Relaxed structures: F-43m InAs(110) on I4/mmm Ba2SnO4(001)

2 cells of InAs(110) on 3 of Ba2SnO4(001), with [1-10] along [010]; the film is strained by +2.1% and −3.7% in the plane and +0.1% along its normal. The learned potential PET-MAD placed the film on the substrate, for up to three pairs of terminations. DFT then relaxed up to 6 Å on each side of the interface, with the rest of the substrate held and the rest of the film rigid, and the same atoms of each slab alone.

The interface (22 As, 18 Ba, 22 In, 36 O and 9 Sn atoms), relaxed in r2SCAN+rVV10:
107
Lattice="4.1438 0 0 0 12.4314 0 0 0 56" pbc="T T F"
O 4.139 0.004 6.992
O 4.139 4.147 6.992
O 4.139 8.291 6.992
Ba 2.072 2.072 7.089
Ba 2.072 6.216 7.089
Ba 2.072 10.36 7.089
O 2.069 0.001 9.034
Sn 4.14 0.001 9.031
O 4.142 2.074 9.034
O 2.069 4.144 9.034
Sn 4.14 4.145 9.031
O 4.142 6.217 9.034
O 2.069 8.288 9.034
Sn 4.14 8.289 9.031
O 4.142 10.361 9.034
Ba 2.067 2.071 10.976
Ba 2.067 6.215 10.976
Ba 2.067 10.359 10.976
O 4.143 0.005 11.1
O 4.143 4.149 11.1
O 4.143 8.293 11.1
O 2.072 2.072 13.597
O 2.072 6.216 13.597
O 2.072 10.36 13.597
Ba 0 0 13.721
Ba 0 4.144 13.721
Ba 0 8.288 13.721
O 2.072 0 15.667
O 0 2.072 15.667
Sn 2.072 2.072 15.667
O 2.072 4.144 15.667
O 0 6.216 15.667
Sn 2.072 6.216 15.667
O 2.072 8.288 15.667
O 0 10.36 15.667
Sn 2.072 10.36 15.667
Ba 0 0 17.614
Ba 0 4.144 17.614
Ba 0 8.288 17.614
O 2.072 2.072 17.738
O 2.072 6.216 17.738
O 2.072 10.36 17.738
O 0 4.026 20.204
O 0 8.422 20.189
Ba 2.072 6.197 20.317
O 0 0.015 20.357
Ba 2.072 2.031 20.402
Ba 2.072 10.422 20.381
O 0 6.213 22.098
O 2.072 4.128 22.239
Sn 0 8.275 22.224
O 2.072 8.291 22.187
Sn 0 4.141 22.254
O 0 2.053 22.438
O 0 10.408 22.422
Sn 0 0.028 22.459
O 2.072 0.01 22.532
Ba 2.072 6.214 24.193
O 0 8.182 24.235
Ba 2.071 10.146 24.21
O 0 4.242 24.257
Ba 2.072 2.282 24.4
O 4.143 0.163 24.702
In 4.143 12.158 26.834
As 2.069 4.643 27.149
As 2.071 10.672 27.256
In 4.141 5.981 27.885
As 4.141 1.512 29.067
In 2.069 3.1 29.323
In 2.069 9.521 29.541
As 4.141 7.919 29.564
In 4.139 0.207 31.413
As 2.068 4.647 31.498
In 4.14 6.247 31.606
As 2.068 11.049 31.631
As 4.14 1.616 33.69
In 2.068 3.211 33.691
As 4.14 7.832 33.69
In 2.068 9.426 33.691
In 4.14 0.103 35.846
As 2.068 4.724 35.846
In 4.14 6.319 35.846
As 2.068 10.94 35.846
As 4.14 1.616 38.001
In 2.068 3.211 38.002
As 4.14 7.832 38.001
In 2.068 9.426 38.002
In 4.14 0.103 40.157
As 2.068 4.724 40.157
In 4.14 6.319 40.157
As 2.068 10.94 40.157
As 4.14 1.616 42.312
In 2.068 3.211 42.313
As 4.14 7.832 42.312
In 2.068 9.426 42.313
In 4.143 0.082 44.429
In 4.143 6.298 44.429
As 2.071 4.693 44.49
As 2.071 10.908 44.49
As 0 1.624 46.58
As 0 7.84 46.58
In 2.073 3.221 46.711
In 2.073 9.437 46.711
In 4.141 5.872 48.266
In 4.141 12.088 48.266
As 2.07 4.527 49.024
As 2.07 10.743 49.024

The strained slab of F-43m InAs(110) alone (22 As and 22 In atoms), relaxed in r2SCAN+rVV10:
44
Lattice="4.1438 0 0 0 12.4314 0 0 0 35.84" pbc="T T F"
As 2.062 4.52 6.897
As 2.062 10.736 6.897
In 4.133 5.865 7.655
In 4.133 12.08 7.655
In 2.064 3.214 9.21
In 2.064 9.429 9.21
As 4.135 1.616 9.341
As 4.135 7.832 9.341
As 2.063 4.684 11.432
As 2.063 10.9 11.432
In 4.135 0.074 11.491
In 4.135 6.29 11.491
As 4.132 1.608 13.609
In 2.061 3.203 13.609
As 4.132 7.824 13.609
In 2.061 9.419 13.609
In 4.132 0.095 15.765
As 2.06 4.716 15.764
In 4.132 6.311 15.765
As 2.06 10.932 15.764
As 4.132 1.608 17.92
In 2.061 3.203 17.92
As 4.132 7.824 17.92
In 2.061 9.419 17.92
In 4.132 0.095 20.076
As 2.06 4.716 20.075
In 4.132 6.311 20.076
As 2.06 10.932 20.075
As 4.132 1.608 22.231
In 2.061 3.203 22.231
As 4.132 7.824 22.231
In 2.061 9.419 22.231
In 4.135 0.074 24.348
In 4.135 6.29 24.348
As 2.063 4.685 24.409
As 2.063 10.9 24.409
As 4.136 1.616 26.498
As 4.136 7.832 26.498
In 2.065 3.213 26.63
In 2.065 9.429 26.63
In 4.133 5.864 28.185
In 4.133 12.08 28.185
As 2.062 4.519 28.943
As 2.062 10.735 28.943
